Relaxed structures from a DFT study of one Ta atom on free-standing monolayer h-BN with a single B vacancy

They can include metastable forms and reference structures, such as a clean host or a free molecule. Learned potentials proposed many of the starting structures, and made any amorphous part.

A slab (B35N36Ta), relaxed in r2SCAN+rVV10:
72
Lattice="14.9964 0 0 -7.4982 12.9873 0 0 0 14" pbc="T T F"
N -2.505 5.777 6.033
N -0.002 5.779 6.043
N 2.5 5.776 6.046
B -1.254 6.498 6.004
B 1.25 6.498 6.012
B 11.242 6.491 6.039
N -3.75 7.931 6.033
N -1.252 7.94 5.965
N 1.249 7.94 5.972
N 3.747 7.933 6.046
B -2.503 8.659 6.014
B -0.002 8.661 5.973
B 2.499 8.66 6.023
N -0.002 10.105 5.999
B 7.497 0.001 6.115
N 7.495 1.443 6.149
B 7.495 4.324 6.136
B 9.996 4.324 6.141
N 4.997 5.767 6.094
N 7.496 5.767 6.125
N 9.995 5.767 6.081
B 3.749 6.492 6.053
B 6.247 6.489 6.126
B 8.744 6.488 6.12
N -2.501 10.102 6.069
N 2.498 10.103 6.074
B -1.251 10.825 6.053
B 1.249 10.825 6.055
N -1.251 12.267 6.106
N 1.248 12.268 6.106
B 5.002 0 6.22
B 9.992 0 6.218
N 10.001 1.443 6.249
B 6.242 2.162 6.18
B 8.749 2.163 6.177
N 3.743 3.604 6.227
N 6.245 3.604 6.157
N 8.746 3.604 6.152
N 11.247 3.605 6.216
B -0.003 4.349 6.215
B 2.504 4.342 6.176
B 4.995 4.324 6.151
B 12.486 4.343 6.165
N 6.248 7.932 6.188
N 8.745 7.931 6.182
B 4.993 8.646 6.161
B 10.001 8.642 6.151
B -3.744 10.816 6.227
B 3.743 10.818 6.229
N 4.989 1.442 6.254
B 11.254 2.163 6.347
N -1.264 3.642 6.293
N 1.257 3.639 6.3
B 7.496 8.651 6.299
N -4.985 10.073 6.278
N 4.984 10.078 6.283
N -3.737 12.262 6.323
N 3.735 12.264 6.32
B 3.736 2.161 6.354
N 2.486 1.447 6.6
N 12.502 1.451 6.597
N 7.497 10.083 6.553
B -6.205 10.759 6.61
B 6.205 10.771 6.606
B -4.961 12.965 6.632
B 4.961 12.967 6.625
B 1.258 2.248 6.667
B -1.27 2.252 6.664
N -6.095 12.141 6.985
N 6.102 12.155 6.967
N -0.008 1.704 7.096
Ta 0.012 0.01 8.035
